Relaxed crystal structures

SrW2Ni (I4/mmm), relaxed in r2SCAN:
{"group": "I4/mmm", "cell": {"a": 3.195, "c": 30.53}, "sites": [["Sr", "4e", 0, 0, 0.0601], ["W", "4e", 0, 0, 0.1723], ["W", "4e", 0, 0, 0.2755], ["Ni", "4e", 0, 0, 0.3654]]}

SrW2Ni (P21/m), relaxed in r2SCAN:
{"group": "P2_1/m", "cell": {"a": 4.492, "b": 4.423, "c": 54.768, "beta": 90.71}, "sites": [["Sr", "2e", 0.2084, 0.25, 0.2285], ["Sr", "2e", 0.2241, 0.25, 0.3278], ["Sr", "2e", 0.2388, 0.25, 0.425], ["Sr", "2e", 0.2681, 0.25, 0.6203], ["Sr", "2e", 0.2855, 0.25, 0.7251], ["Sr", "2e", 0.7531, 0.25, 0.5205], ["W", "2e", 0.1865, 0.25, 0.8264], ["W", "2e", 0.2296, 0.25, 0.8838], ["W", "2e", 0.2412, 0.25, 0.942], ["W", "2e", 0.25, 0.25, 0.0001], ["W", "2e", 0.259, 0.25, 0.0582], ["W", "2e", 0.2673, 0.25, 0.1162], ["W", "2e", 0.7157, 0.25, 0.855], ["W", "2e", 0.7367, 0.25, 0.9129], ["W", "2e", 0.7455, 0.25, 0.9709], ["W", "2e", 0.7542, 0.25, 0.0291], ["W", "2e", 0.7635, 0.25, 0.0872], ["W", "2e", 0.7659, 0.25, 0.1448], ["Ni", "2e", 0.2313, 0.25, 0.1703], ["Ni", "2e", 0.2445, 0.25, 0.782], ["Ni", "2e", 0.2583, 0.25, 0.5556], ["Ni", "2e", 0.6744, 0.25, 0.8073], ["Ni", "2e", 0.6959, 0.25, 0.1928], ["Ni", "2e", 0.7439, 0.25, 0.459]]}
